Relaxed point defects in BaSb2S4 (P21/c)

Each is one defect in a periodic cell, named by the atoms that it adds and removes. Nearby atoms may have rearranged, and its site needn't be the most stable one. Unless it was free, the lattice is the bulk crystal's, which may come from another functional.

Ba in place of one S atom (Ba17S63Sb32, charge +4), loosely relaxed in r2SCAN+rVV10:
112
Lattice="8.9771 -8.211 0.0348 8.9771 8.211 0.0348 -3.9754 0 20.1361" pbc="T T T"
Sb 12.108 2.837 0.176
Sb 8.33 2.29 0.515
Sb 3.837 2.734 0.821
S 7.453 6.89 0.751
Sb 7.736 -5.955 0.862
S 7.532 -1.459 0.959
S 12.838 -1.693 1.226
S 9.833 -4.65 1.315
S 4 -1.688 1.297
S 9.767 4.031 1.53
S 5.96 3.646 1.73
S 5.992 -4.564 1.827
Sb 5.805 -0.134 2.333
Sb 14.256 -0.009 2.405
Sb 1.261 0.058 2.415
Sb 10.294 -0.275 2.569
S 8.418 1.283 3.028
S 3.317 1.414 2.973
S 12.148 1.275 3.144
S 8.259 -6.863 3.173
Ba 3.539 -3.7 3.992
Ba 8.086 -3.655 4.116
Ba 7.989 4.587 4.141
Ba 12.532 -3.604 4.184
S 5.815 -1.288 4.431
S 1.351 -1.245 4.415
S 14.666 -1.209 4.454
S 10.268 -1.402 4.733
S 5.739 -5.498 5.492
S 5.733 2.714 5.514
S 10.326 -5.38 5.766
S 10.267 2.916 5.765
Ba 8.017 0.517 6.113
Ba 7.972 -7.681 6.189
Ba 3.547 0.405 6.38
Ba 12.459 0.43 6.379
S 3.816 -2.772 7.043
S 7.613 -2.748 7.065
S 7.616 5.505 7.054
S 12.83 -2.774 7.194
Sb 5.717 -4.243 7.617
Sb 5.762 3.966 7.649
Sb 10.51 -4.111 7.866
Sb 10.521 4.144 7.874
S 0.898 -0.486 8.402
S 9.867 -0.454 8.442
S 6.136 -0.027 8.607
S 15.079 -0.058 8.68
S 3.092 2.47 8.919
S 12.056 2.481 8.946
S 8.549 -5.388 9.255
S 8.541 2.875 9.328
Sb 7.825 -1.644 9.5
Sb 7.824 6.566 9.532
Sb 3.843 -1.255 9.963
Sb 12.789 -1.268 10.023
Sb 1.209 1.301 10.156
Sb 10.17 1.316 10.21
Sb 6.151 -6.54 10.696
Sb 6.187 1.706 10.665
S 5.449 -2.818 10.868
S 5.44 5.407 10.915
S 1.907 -2.427 11.162
S 10.898 -2.442 11.279
S -1.112 0.069 11.544
S 7.868 0.096 11.566
S 4.131 0.523 11.738
S 13.11 0.515 11.81
Sb 3.408 -4.056 12.287
Sb 3.474 4.151 12.356
Sb 8.299 -3.926 12.518
Sb 8.269 4.345 12.594
S 6.463 -5.491 13.136
S 1.19 2.836 13.142
S 6.405 2.809 13.124
S 10.147 2.87 13.156
Ba 1.511 -0.33 13.737
Ba 10.482 -0.329 13.797
Ba 5.996 -0.377 14.07
Ba 5.98 7.756 14.119
S 3.599 -2.724 14.338
S 3.672 5.42 14.443
S 8.275 -2.598 14.596
S 8.276 5.601 14.742
S 12.672 1.441 15.572
S 3.713 1.455 15.59
Ba 5.843 -4.237 15.786
S 8.219 1.269 15.826
S -0.665 1.132 16.009
Ba 5.947 3.758 16.033
Ba 1.409 3.746 16.197
Ba 10.399 3.684 16.272
S 2.003 -1.368 17.015
S 10.629 -1.321 17.032
S 5.616 -1.318 17.128
S 5.472 7.021 17.223
Sb 12.418 0.192 17.64
Sb 3.857 0.248 17.677
Sb -0.089 -0.42 17.771
Sb 8.482 -0.026 17.834
S 7.776 -3.936 18.338
S 7.801 4.509 18.485
S 4.139 -4.32 18.551
Ba 6.368 -6.634 18.743
S 4.117 4.113 18.651
S 9.972 1.638 19.016
S 1.064 1.32 19.267
Sb 5.911 -2.816 19.485
S 6.462 1.19 19.601
Sb 5.737 5.725 19.601
Sb 10.756 -2.745 20.025
Sb 1.793 -2.838 20.122

Ba in place of one S atom (Ba17S63Sb32, charge -2), loosely relaxed in r2SCAN+rVV10:
112
Lattice="8.9771 -8.211 0.0348 8.9771 8.211 0.0348 -3.9754 0 20.1361" pbc="T T T"
Sb 5.684 -2.77 0.054
Sb 3.793 3.118 0.085
Sb 14.65 -2.798 0.219
Sb 12.142 2.574 0.289
Sb 7.89 2.44 0.408
Sb 8.405 -5.771 1.01
S 7.575 -1.525 0.998
S 3.889 -1.315 1.1
S 7.566 6.9 1.359
S 10.224 -4.116 1.535
S 12.965 -1.515 1.486
S 10.07 4.025 1.577
S 5.356 -4.472 1.744
S 6.279 3.674 1.901
Sb 5.41 0.176 2.367
Sb 1.289 0.032 2.543
Sb 14.655 0.082 2.483
Sb 10.212 -0.033 2.602
S 3.288 1.434 3.198
S 12.132 1.372 3.219
S 8.376 1.457 3.162
S 8.533 -6.681 3.372
Ba 7.874 -3.487 3.75
Ba 3.411 -3.596 3.964
Ba 12.507 -3.615 3.993
Ba 8.109 4.73 4.089
S 5.647 -1.155 4.394
S 14.739 -1.148 4.592
S 10.208 -1.396 4.663
S 1.308 -1.287 4.72
S 5.702 -5.452 5.45
S 5.733 2.774 5.519
S 10.29 -5.256 5.796
S 10.242 2.908 5.799
Ba 7.965 0.518 6.039
Ba 7.983 -7.613 6.223
Ba 12.417 0.44 6.237
Ba 3.483 0.443 6.268
S 7.582 -2.752 6.966
S 3.817 -2.782 7.113
S 7.595 5.457 7.116
S 12.797 -2.768 7.154
Sb 5.717 -4.266 7.582
Sb 5.717 3.938 7.659
Sb 10.564 -4.055 7.864
Sb 10.48 4.109 7.885
S 0.865 -0.494 8.434
S 9.844 -0.526 8.365
S 6.077 -0.05 8.58
S 15.05 -0.106 8.68
S 3.061 2.448 8.931
S 12.041 2.42 8.924
S 8.53 2.744 9.193
S 8.487 -5.415 9.29
Sb 7.782 -1.686 9.376
Sb 7.795 6.524 9.544
Sb 3.793 -1.314 9.904
Sb 12.777 -1.274 10.066
Sb 10.147 1.228 10.159
Sb 1.161 1.291 10.187
Sb 6.147 -6.553 10.677
Sb 6.117 1.631 10.739
S 5.412 -2.854 10.812
S 5.431 5.371 10.894
S 1.877 -2.473 11.161
S 10.894 -2.445 11.342
S 7.845 0.029 11.545
S -1.139 0.059 11.558
S 4.094 0.437 11.746
S 13.115 0.467 11.861
Sb 3.391 -4.138 12.233
Sb 3.451 4.087 12.379
Sb 8.278 -3.924 12.499
Sb 8.217 4.172 12.484
S 6.409 -5.459 13.071
S 1.166 2.81 13.111
S 10.149 2.759 13.098
S 6.323 2.717 13.154
Ba 1.466 -0.388 13.863
Ba 10.511 -0.388 13.95
Ba 5.982 -0.423 14.109
Ba 6.012 7.703 14.186
S 3.619 -2.852 14.281
S 3.722 5.303 14.453
S 8.251 -2.664 14.596
S 8.259 5.433 14.582
S 3.741 1.43 15.573
S 12.677 1.378 15.687
S -0.743 1.118 15.796
S 8.244 1.228 15.758
Ba 5.849 -4.382 15.857
Ba 1.428 3.631 16.267
Ba 6.022 3.617 16.258
Ba 10.421 3.66 16.351
S 1.986 -1.398 16.866
S 5.595 -1.423 17.009
S 10.655 -1.444 16.983
S 5.531 6.822 17.134
Sb -0.393 -0.929 17.247
Sb 12.435 -0.043 17.702
Sb 3.797 0.154 17.679
Sb 8.32 0.016 17.882
S 7.782 -3.975 18.24
S 4.28 -4.338 18.633
Ba 6.541 -6.978 18.693
S 7.969 4.485 18.709
S 4.168 4.315 18.839
S 10.038 1.549 18.913
S 6.403 1.345 19.026
S 1.73 1.927 19.005
Sb 5.802 -2.631 19.535
Sb 6.006 5.662 19.85

Ba in place of one S atom (Ba17S63Sb32, charge -4), relaxed in r2SCAN+rVV10:
112
Lattice="8.9771 -8.211 0.0348 8.9771 8.211 0.0348 -3.9754 0 20.1361" pbc="T T T"
Sb 5.606 -2.525 0.029
Sb 4.168 3.048 0.145
Sb 12.194 2.531 0.587
S 7.397 -1.188 1.062
S 3.826 -1.245 1.247
S 13.068 -1.439 1.269
S 7.737 6.939 1.313
S 10.107 -4.443 1.579
S 5.724 -4.295 1.719
S 10.334 3.976 1.651
S 6.105 3.719 1.789
Sb 14.889 0.053 2.441
Sb 5.607 0.206 2.463
Sb 10.178 -0.107 2.626
Sb 1.196 -0.08 3.062
S 8.33 1.386 3.119
S 12.086 1.387 3.131
S 3.153 1.388 3.368
S 8.313 -6.786 3.458
Ba 8.005 -3.623 3.931
Ba 12.519 -3.614 3.904
Ba 3.527 -3.562 4.001
Ba 8.055 4.588 4.013
S 5.718 -1.183 4.445
S 14.744 -1.187 4.512
S 10.24 -1.406 4.745
S 1.257 -1.446 5.025
S 5.708 2.736 5.446
S 5.701 -5.445 5.457
S 10.276 -5.243 5.818
S 10.244 2.931 5.754
Ba 7.971 0.532 6.054
Ba 12.412 0.49 6.228
Ba 7.95 -7.706 6.4
Ba 3.493 0.502 6.387
S 7.564 -2.731 7.037
S 7.608 5.446 6.983
S 3.81 -2.732 7.113
S 12.798 -2.731 7.071
Sb 5.677 -4.245 7.593
Sb 5.768 4.003 7.553
Sb 10.322 4.21 7.821
Sb 10.493 -3.996 7.861
S 1.098 -0.494 8.43
S 9.855 -0.387 8.361
S 6.063 -0.018 8.568
S 14.699 0.075 8.596
S 11.96 2.579 8.891
S 3.063 2.604 8.991
S 8.472 -5.479 9.095
S 8.463 2.842 9.146
Sb 7.722 -1.648 9.481
Sb 12.778 -1.212 9.833
Sb 3.8 -1.414 9.922
Sb 1.187 1.279 10.063
Sb 10.144 1.345 10.111
Sb 7.712 6.298 10.119
Sb 5.983 -6.534 10.502
Sb 6.043 1.698 10.688
S 5.588 -2.833 10.768
S 5.413 5.433 10.817
S 1.914 -2.562 11.271
S 10.811 -2.352 11.394
S -1.251 0.072 11.545
S 7.812 0.156 11.531
S 4.065 0.447 11.71
S 13.048 0.467 11.727
Sb 8.325 4.216 12.324
Sb 8.193 -4.011 12.395
Sb 3.28 4.163 12.392
Sb 3.42 -4.214 12.502
S 6.26 2.879 13.033
S 6.402 -5.555 13.077
S 1.179 2.819 13.12
S 10.521 2.686 13.363
Ba 1.476 -0.37 13.761
Ba 10.466 -0.411 13.982
Ba 6.001 -0.363 14.051
Ba 5.939 7.731 14.126
S 8.147 -2.713 14.438
S 8.255 5.497 14.408
S 3.641 -2.713 14.461
S 3.67 5.363 14.512
S -0.764 1.343 15.555
S 3.793 1.355 15.66
Ba 5.815 -4.465 15.847
S 8.225 1.324 15.761
S 12.673 1.308 15.759
Ba 6.056 3.728 16.061
Ba 1.374 3.687 16.16
Ba 10.416 3.715 16.291
S 1.302 -1.374 16.796
S 10.165 -1.577 16.921
S 6.1 -1.347 17.023
S 6.012 7.061 17.263
Sb 3.908 -0.152 17.6
Sb -0.38 0.071 17.564
Sb 8.347 -0.199 17.697
Sb 12.729 -0.013 17.817
S 7.351 -4.721 18.397
S 3.973 -3.918 18.638
S 1.553 1.766 18.62
S 4.312 4.069 18.66
S 7.989 4.304 18.681
S 10.394 1.698 18.795
S 6.513 1.067 19.646
Sb 6.107 -3.033 19.777
Sb 6.107 5.43 19.788
Sb 3.438 -5.991 19.938
Sb 4.155 1.828 19.885
Ba -2.439 0.842 20.118
Sb 10.773 -2.755 20.185

Ba in place of one S atom (Ba17S63Sb32, charge +3, atomic moments summing to 0.5 μB), loosely relaxed in r2SCAN+rVV10:
112
Lattice="8.9771 -8.211 0.0348 8.9771 8.211 0.0348 -3.9754 0 20.1361" pbc="T T T"
Sb 12.146 2.844 0.113
Sb 3.556 2.712 0.379
Sb 8.198 2.431 0.645
Sb 7.787 -5.954 0.945
S 7.508 -1.377 0.879
S 7.47 6.898 0.89
S 3.99 -1.664 1.268
S 12.851 -1.735 1.319
S 9.861 -4.53 1.401
S 9.881 4.041 1.533
S 6.111 3.64 1.728
S 6.038 -4.54 1.847
Sb 5.65 -0.058 2.358
Sb 14.281 -0.016 2.421
Sb 10.264 -0.192 2.549
Sb 1.361 0.019 2.486
S 8.391 1.345 3.097
S 12.146 1.309 3.138
S 3.305 1.379 3.09
S 8.329 -6.837 3.213
Ba 3.515 -3.699 3.986
Ba 12.533 -3.675 4.074
Ba 8.075 -3.626 4.142
Ba 8.006 4.625 4.103
S 5.779 -1.259 4.429
S 1.307 -1.304 4.503
S 14.661 -1.208 4.481
S 10.271 -1.392 4.678
S 5.724 -5.494 5.502
S 5.745 2.719 5.511
S 10.292 -5.351 5.783
S 10.269 2.907 5.765
Ba 8.005 0.524 6.124
Ba 7.963 -7.686 6.194
Ba 3.51 0.419 6.292
Ba 12.444 0.414 6.341
S 3.814 -2.771 7.054
S 12.802 -2.793 7.146
S 7.591 -2.742 7.079
S 7.598 5.489 7.061
Sb 5.7 -4.251 7.628
Sb 5.735 3.954 7.641
Sb 10.527 -4.104 7.873
Sb 10.523 4.129 7.863
S 0.889 -0.5 8.406
S 9.864 -0.476 8.44
S 6.117 -0.041 8.62
S 15.074 -0.076 8.683
S 3.083 2.443 8.909
S 12.061 2.463 8.936
S 8.533 -5.404 9.275
S 8.537 2.846 9.291
Sb 7.809 -1.658 9.507
Sb 7.82 6.536 9.516
Sb 3.845 -1.268 9.964
Sb 12.786 -1.285 10.022
Sb 1.196 1.284 10.159
Sb 10.169 1.304 10.19
Sb 6.165 -6.563 10.69
Sb 6.179 1.691 10.683
S 5.451 -2.836 10.863
S 5.437 5.374 10.883
S 1.907 -2.429 11.194
S 10.902 -2.465 11.275
S -1.115 0.042 11.551
S 7.877 0.089 11.569
S 4.136 0.501 11.75
S 13.119 0.481 11.817
Sb 3.392 -4.077 12.303
Sb 3.486 4.115 12.333
Sb 8.302 -3.96 12.505
Sb 8.27 4.325 12.582
S 6.457 -5.508 13.144
S 1.197 2.81 13.13
S 6.402 2.798 13.132
S 10.156 2.851 13.171
Ba 1.506 -0.342 13.786
Ba 10.507 -0.336 13.801
Ba 6.02 -0.376 14.079
Ba 5.992 7.737 14.141
S 3.609 -2.747 14.359
S 3.708 5.379 14.407
S 8.285 -2.636 14.584
S 8.279 5.571 14.711
S 3.756 1.414 15.584
S 12.722 1.421 15.694
Ba 5.873 -4.231 15.797
S 8.189 1.281 15.841
S -0.72 1.191 15.993
Ba 5.964 3.724 16.079
Ba 1.469 3.702 16.19
Ba 10.396 3.678 16.291
S 10.527 -1.395 16.867
S 5.698 -1.358 17.119
S 1.981 -1.337 17.064
S 5.444 6.88 17.166
Sb 12.289 -0.028 17.637
Sb 3.918 0.216 17.69
Sb 0.085 -0.062 17.93
Sb 8.378 0.015 17.893
Ba 6.068 -6.793 18.548
S 7.783 -4.066 18.483
S 7.85 4.613 18.483
S 4.107 -4.252 18.577
S 4.114 4.15 18.71
S 10.036 1.644 18.955
S 1.412 1.753 18.973
S 6.51 1.284 19.414
Sb 5.843 -2.789 19.574
Sb 5.783 5.74 19.606
Sb 1.817 -2.822 20.112
Sb 10.804 -2.788 20.147

Ba in place of one S atom (Ba17S63Sb32, charge +1, atomic moments summing to 0.5 μB), loosely relaxed in r2SCAN+rVV10:
112
Lattice="8.9771 -8.211 0.0348 8.9771 8.211 0.0348 -3.9754 0 20.1361" pbc="T T T"
Sb 5.724 5.179 0.084
Sb 12.198 2.622 0.222
S 7.43 -1.189 0.629
Sb 8.116 2.216 0.609
Sb 7.725 -5.622 0.679
S 3.812 -1.462 1.125
S 7.534 6.758 1.098
S 9.793 -4.418 1.38
S 12.942 -1.774 1.386
S 9.966 3.883 1.598
S 5.98 -4.312 1.742
S 6.229 3.486 1.842
Sb 14.563 -0.115 2.375
Sb 5.38 0.09 2.41
Sb 10.32 -0.249 2.575
Sb 1.232 -0.12 2.88
S 12.194 1.225 3.142
S 8.443 1.274 3.097
S 8.293 -6.816 3.222
S 3.234 1.329 3.237
Ba 3.473 -3.763 3.945
Ba 12.578 -3.734 4.004
Ba 8.062 -3.658 4.107
Ba 8.028 4.585 4.103
S 5.665 -1.298 4.366
S 14.744 -1.25 4.509
S 10.298 -1.476 4.713
S 1.267 -1.419 4.874
S 5.699 -5.497 5.484
S 5.768 2.684 5.547
S 10.304 -5.351 5.804
S 10.258 2.85 5.793
Ba 7.983 0.43 6.046
Ba 7.958 -7.659 6.195
Ba 12.455 0.368 6.286
Ba 3.527 0.406 6.375
S 3.798 -2.811 7.051
S 7.562 -2.754 7.055
S 12.827 -2.825 7.121
S 7.6 5.452 7.095
Sb 5.687 -4.276 7.618
Sb 5.748 3.919 7.674
Sb 10.551 -4.082 7.867
Sb 10.521 4.104 7.865
S 0.883 -0.475 8.424
S 9.835 -0.457 8.427
S 6.125 -0.028 8.607
S 15.08 -0.074 8.667
S 12.047 2.431 8.939
S 3.075 2.474 8.956
S 8.53 -5.379 9.291
S 8.537 2.858 9.368
Sb 7.8 -1.658 9.485
Sb 7.827 6.546 9.514
Sb 3.824 -1.264 9.976
Sb 12.797 -1.256 9.992
Sb 1.177 1.305 10.197
Sb 10.163 1.286 10.215
Sb 6.158 -6.542 10.681
Sb 6.191 1.689 10.701
S 5.442 5.388 10.843
S 5.434 -2.835 10.852
S 1.917 -2.422 11.22
S 10.922 -2.429 11.262
S -1.122 0.071 11.554
S 7.855 0.056 11.585
S 4.134 0.492 11.761
S 13.123 0.48 11.802
Sb 3.407 -4.083 12.338
Sb 3.497 4.14 12.304
Sb 8.27 -3.893 12.479
Sb 8.254 4.34 12.569
S 1.196 2.864 13.025
S 6.414 -5.429 13.081
S 6.404 2.795 13.135
S 10.135 2.861 13.154
Ba 1.528 -0.327 13.808
Ba 10.468 -0.338 13.841
Ba 5.987 -0.431 14.121
Ba 6.004 7.78 14.146
S 3.636 -2.799 14.403
S 3.739 5.418 14.374
S 8.242 -2.645 14.595
S 8.263 5.57 14.702
S 3.75 1.445 15.504
S 12.627 1.454 15.489
S -0.665 1.354 15.645
S 8.204 1.259 15.828
Ba 5.879 -4.461 15.924
Ba 5.955 3.73 16.101
Ba 1.494 3.808 16.09
Ba 10.371 3.713 16.294
S 10.729 -1.323 16.977
S 1.784 -1.239 17.041
S 5.555 -1.39 17.118
S 5.606 6.986 17.18
Sb 12.552 0.144 17.541
Sb -0.141 0.197 17.68
Sb 3.803 0.272 17.654
Sb 8.505 -0.056 17.85
S 7.753 -3.631 18.236
S 4.031 -4.19 18.628
S 7.854 4.413 18.577
S 1.426 1.907 18.686
S 4.114 3.969 18.733
S 10.087 1.596 18.937
Sb 5.75 -2.561 19.546
S 6.558 1.088 19.506
Ba -2.822 0.456 19.758
Sb 5.842 5.384 19.799
Sb 1.687 -2.586 19.954
Sb -0.459 2.991 19.952

Ba in place of one S atom (Ba17S63Sb32, charge -1, atomic moments summing to 0.5 μB), relaxed in r2SCAN+rVV10:
112
Lattice="8.9771 -8.211 0.0348 8.9771 8.211 0.0348 -3.9754 0 20.1361" pbc="T T T"
Sb 5.581 -2.705 0.049
Sb 3.798 2.892 0.128
Sb 14.623 -2.841 0.199
Sb 12.095 2.559 0.249
Sb 7.921 2.485 0.376
Sb 8.049 -5.535 1.074
S 3.892 -1.274 1.17
S 7.46 6.9 1.179
S 7.423 -1.588 1.266
S 10.296 -4.371 1.366
S 12.901 -1.56 1.44
S 5.109 -4.598 1.552
S 10.082 4.07 1.623
S 6.295 3.658 1.885
Sb 5.684 0.077 2.38
Sb 14.583 0.052 2.424
Sb 10.23 -0.019 2.601
Sb 1.348 0.181 2.627
S 8.359 1.43 3.181
S 12.134 1.387 3.235
S 3.323 1.474 3.233
S 8.42 -6.647 3.357
Ba 7.967 -3.507 3.929
Ba 3.426 -3.571 3.97
Ba 12.519 -3.623 3.97
Ba 8.098 4.735 4.078
S 5.685 -1.187 4.456
S 14.741 -1.147 4.539
S 1.303 -1.209 4.646
S 10.242 -1.39 4.653
S 5.687 -5.415 5.469
S 5.758 2.78 5.518
S 10.279 -5.236 5.807
S 10.25 2.939 5.814
Ba 7.985 0.527 6.076
Ba 7.966 -7.584 6.219
Ba 12.433 0.44 6.25
Ba 3.507 0.494 6.272
S 7.586 -2.737 7.035
S 12.807 -2.766 7.135
S 3.806 -2.739 7.127
S 7.616 5.482 7.087
Sb 5.698 -4.237 7.611
Sb 5.739 3.965 7.642
Sb 10.553 -4.04 7.882
Sb 10.497 4.135 7.906
S 0.881 -0.491 8.399
S 9.852 -0.479 8.41
S 6.103 -0.034 8.611
S 15.056 -0.118 8.665
S 12.044 2.441 8.936
S 3.075 2.474 8.933
S 8.513 -5.417 9.269
S 8.532 2.816 9.304
Sb 7.805 -1.664 9.442
Sb 7.829 6.534 9.515
Sb 3.813 -1.268 9.928
Sb 12.781 -1.291 10.043
Sb 1.183 1.289 10.17
Sb 10.159 1.268 10.21
Sb 6.146 -6.573 10.661
Sb 6.151 1.671 10.725
S 5.426 -2.82 10.841
S 5.444 5.386 10.916
S 1.897 -2.45 11.168
S 10.912 -2.467 11.327
S -1.124 0.051 11.539
S 7.867 0.066 11.562
S 4.117 0.482 11.762
S 13.112 0.467 11.83
Sb 3.396 -4.136 12.234
Sb 3.503 4.088 12.358
Sb 8.303 -3.965 12.495
Sb 8.242 4.26 12.566
S 6.422 -5.499 13.05
S 1.201 2.777 13.083
S 10.142 2.792 13.115
S 6.36 2.768 13.158
Ba 1.535 -0.398 13.827
Ba 10.489 -0.428 13.924
Ba 6.001 -0.482 14.065
Ba 5.994 7.697 14.165
S 3.646 -2.885 14.295
S 3.744 5.299 14.449
S 8.26 -2.73 14.597
S 8.263 5.479 14.695
S 12.626 1.337 15.593
S 3.801 1.36 15.6
S 8.246 1.196 15.674
Ba 5.859 -4.508 15.836
S -0.686 1.142 15.777
Ba 1.501 3.621 16.227
Ba 6.023 3.615 16.261
Ba 10.433 3.618 16.326
S 1.907 -1.432 16.829
S 5.635 -1.572 16.92
S 10.615 -1.48 16.971
S 5.567 6.903 17.168
Sb -0.303 -0.609 17.433
Sb 12.395 -0.052 17.631
Sb 3.909 0.063 17.68
Sb 8.215 0.009 17.8
S 7.782 -4.152 18.243
S 4.236 -4.34 18.593
S 6.231 1.402 18.697
S 7.968 4.515 18.743
S 9.927 1.539 18.87
S 4.181 4.387 18.856
S 1.863 1.905 18.966
Ba 6.21 -7.028 19.115
Sb 5.976 -2.795 19.403
Sb 6.017 5.691 19.913

Ba in place of one Sb atom (Ba17S64Sb31, charge -1), loosely relaxed in r2SCAN+rVV10:
112
Lattice="8.9771 -8.211 0.0348 8.9771 8.211 0.0348 -3.9754 0 20.1361" pbc="T T T"
Sb 12.149 2.744 0.114
Sb 8.208 -5.657 0.487
Sb 8.132 2.448 0.615
S 7.458 6.951 0.944
S 7.383 -1.295 1.1
S 3.842 -1.702 1.317
S 12.93 -1.637 1.322
S 9.853 4.029 1.51
S 6.081 -4.619 1.622
S 9.903 -4.264 1.611
S 6.084 3.628 1.688
Sb 5.325 -0.007 2.362
Sb 14.6 0.033 2.408
Sb 1.191 -0.117 2.541
Sb 10.286 -0.02 2.689
S 8.349 1.423 3.145
S 8.228 -6.899 3.159
S 3.095 1.295 3.184
S 12.202 1.354 3.233
Ba 12.437 -3.759 3.879
Ba 3.501 -3.701 3.902
Ba 7.948 -3.626 3.993
Ba 7.967 4.575 4.077
S 5.653 -1.234 4.449
S 14.684 -1.265 4.453
S 1.227 -1.429 4.63
S 10.226 -1.38 4.711
S 5.698 -5.513 5.507
S 5.667 2.697 5.49
S 10.208 -5.333 5.772
S 10.231 2.867 5.804
Ba 7.946 -7.742 6.1
Ba 7.921 0.481 6.083
Ba 3.419 0.375 6.255
Ba 12.443 0.389 6.313
S 7.559 -2.76 7.04
S 3.789 -2.822 7.06
S 12.754 -2.817 7.056
S 7.539 5.434 7.084
Sb 5.696 -4.285 7.623
Sb 5.652 3.917 7.619
Sb 10.495 -4.097 7.834
Sb 10.526 4.11 7.865
S 0.852 -0.479 8.4
S 9.826 -0.461 8.414
S 6.093 -0.054 8.615
S 15.074 -0.042 8.685
S 3.043 2.442 8.882
S 12.042 2.433 8.943
S 8.507 -5.373 9.342
S 8.526 2.841 9.367
Sb 7.795 -1.675 9.472
Sb 7.778 6.529 9.503
Sb 3.812 -1.294 9.984
Sb 12.8 -1.282 10.034
Sb 1.171 1.287 10.171
Sb 10.154 1.271 10.218
Sb 6.179 1.673 10.694
Sb 6.184 -6.532 10.767
S 5.447 5.349 10.83
S 5.458 -2.826 10.873
S 1.936 -2.459 11.26
S 10.907 -2.439 11.314
S -1.106 0.044 11.571
S 7.879 0.054 11.554
S 4.119 0.485 11.746
S 13.131 0.446 11.843
Sb 3.452 -4.136 12.345
Sb 3.43 4.089 12.371
Sb 8.277 -3.923 12.597
Sb 8.291 4.278 12.592
S 1.198 2.812 13.119
S 6.418 2.753 13.133
S 6.415 -5.448 13.195
S 10.185 2.803 13.154
Ba 1.55 -0.404 13.883
Ba 10.544 -0.395 13.928
Ba 6.016 -0.508 14.046
Ba 6.044 7.732 14.165
S 3.735 -2.899 14.402
S 3.744 5.338 14.431
S 8.302 -2.692 14.705
S 8.276 5.489 14.727
S 3.737 1.411 15.465
S 12.743 1.391 15.578
S -0.648 1.205 15.736
S 8.32 1.236 15.734
Ba 5.998 3.592 16.139
Ba 6.01 -4.58 16.278
Ba 1.515 3.668 16.287
Ba 10.524 3.711 16.341
S 5.594 -1.371 16.913
S 1.828 -1.334 16.958
S 10.809 -1.296 17.072
S 5.567 6.798 17.11
Sb 3.754 0.085 17.533
Sb 12.719 0.165 17.697
Sb -0.407 -0.051 17.804
Sb 8.616 -0.027 17.767
S 8.186 -3.696 18.359
S 7.875 4.559 18.528
S 3.944 -4.06 18.699
S 4.127 4.162 18.706
S 1.154 1.516 18.947
S 10.05 1.628 18.94
S 6.54 -6.865 19.089
S 6.485 1.313 19.258
Sb 5.853 5.749 19.586
Ba 6.147 -1.857 19.847
Sb 1.886 -2.774 20.078
Sb 10.796 -2.759 20.144
Sb -0.759 2.789 20.062

Sb in place of one S atom (Ba16S63Sb33, charge -1), loosely relaxed in r2SCAN+rVV10:
112
Lattice="8.9771 -8.211 0.0348 8.9771 8.211 0.0348 -3.9754 0 20.1361" pbc="T T T"
Sb 3.211 2.849 0.102
Sb 12.149 2.836 0.122
Sb 8.198 2.429 0.639
Sb 8.157 -5.761 0.685
S 16.394 -1.251 0.749
S 7.422 -1.217 0.814
S 3.872 -1.599 1.23
S 12.899 -1.679 1.258
S 9.844 -4.117 1.549
S 9.872 4.062 1.521
S 6.016 -4.457 1.823
S 6.188 3.647 1.757
Sb 5.411 0.03 2.324
Sb 14.405 0.001 2.33
Sb 1.312 -0.182 2.459
Sb 10.281 -0.191 2.534
S 8.408 -6.877 3.08
S 3.17 1.291 3.136
S 8.432 1.345 3.099
S 12.175 1.275 3.13
Ba 3.519 -3.707 3.848
Ba 12.507 -3.746 3.857
Ba 7.994 -3.637 4.095
Ba 8.049 4.568 4.099
S 14.702 -1.258 4.395
S 5.706 -1.231 4.391
S 1.292 -1.427 4.674
S 10.268 -1.431 4.663
S 5.715 -5.54 5.497
S 5.722 2.68 5.483
S 10.256 -5.359 5.767
S 10.272 2.83 5.771
Ba 7.98 -7.772 6.04
Ba 7.966 0.447 6.049
Ba 3.457 0.356 6.238
Ba 12.456 0.357 6.265
S 3.823 -2.842 7.028
S 12.788 -2.842 7.038
S 7.563 -2.768 7.073
S 7.559 5.437 7.07
Sb 5.704 -4.318 7.623
Sb 5.693 3.9 7.611
Sb 10.545 -4.108 7.826
Sb 10.556 4.107 7.817
S 0.856 -0.47 8.397
S 9.833 -0.464 8.425
S 6.118 -0.047 8.619
S 15.095 -0.049 8.645
S 3.068 2.422 8.885
S 12.051 2.421 8.915
S 8.532 -5.363 9.355
S 8.534 2.857 9.361
Sb 7.8 -1.672 9.497
Sb 7.794 6.535 9.496
Sb 3.828 -1.279 9.994
Sb 12.803 -1.281 10.023
Sb 1.179 1.281 10.177
Sb 10.16 1.288 10.208
Sb 6.186 -6.537 10.709
Sb 6.195 1.678 10.71
S 5.453 -2.85 10.846
S 5.449 5.362 10.844
S 1.941 -2.426 11.281
S 10.907 -2.42 11.31
S -1.109 0.051 11.554
S 7.874 0.052 11.592
S 4.156 0.468 11.781
S 13.125 0.464 11.811
Sb 3.449 -4.108 12.367
Sb 3.425 4.103 12.361
Sb 8.272 -3.916 12.584
Sb 8.295 4.307 12.595
S 6.399 -5.443 13.14
S 1.194 2.833 13.138
S 6.426 2.773 13.139
S 10.177 2.838 13.195
Ba 1.566 -0.367 13.917
Ba 10.502 -0.372 13.964
Ba 6.018 7.758 14.147
Ba 6.024 -0.459 14.152
S 3.736 -2.863 14.43
S 3.718 5.351 14.422
S 8.259 -2.697 14.707
S 8.277 5.539 14.721
S 3.75 1.43 15.528
S 12.686 1.414 15.575
S -0.674 1.263 15.718
S 8.272 1.251 15.824
Ba 5.976 3.637 16.122
Ba 5.967 -4.588 16.156
Ba 1.478 3.725 16.312
Ba 10.46 3.745 16.362
S 1.918 -1.291 17.028
S 5.652 -1.342 17.116
S 10.725 -1.314 17.059
S 5.497 6.777 17.069
Sb 3.76 0.179 17.656
Sb 12.65 0.161 17.695
Sb -0.404 -0.031 17.773
Sb 8.564 -0.006 17.893
S 7.839 -3.608 18.481
S 7.845 4.587 18.477
S 4.086 -4.013 18.706
S 4.089 4.099 18.676
S 1.075 1.658 18.912
S 10.073 1.698 18.966
Sb -2.652 0.997 19.393
S 6.536 1.267 19.427
Sb 5.78 5.79 19.532
Sb 5.799 -2.437 19.573
Sb 10.798 -2.872 20.117
Sb 1.807 -2.792 20.132
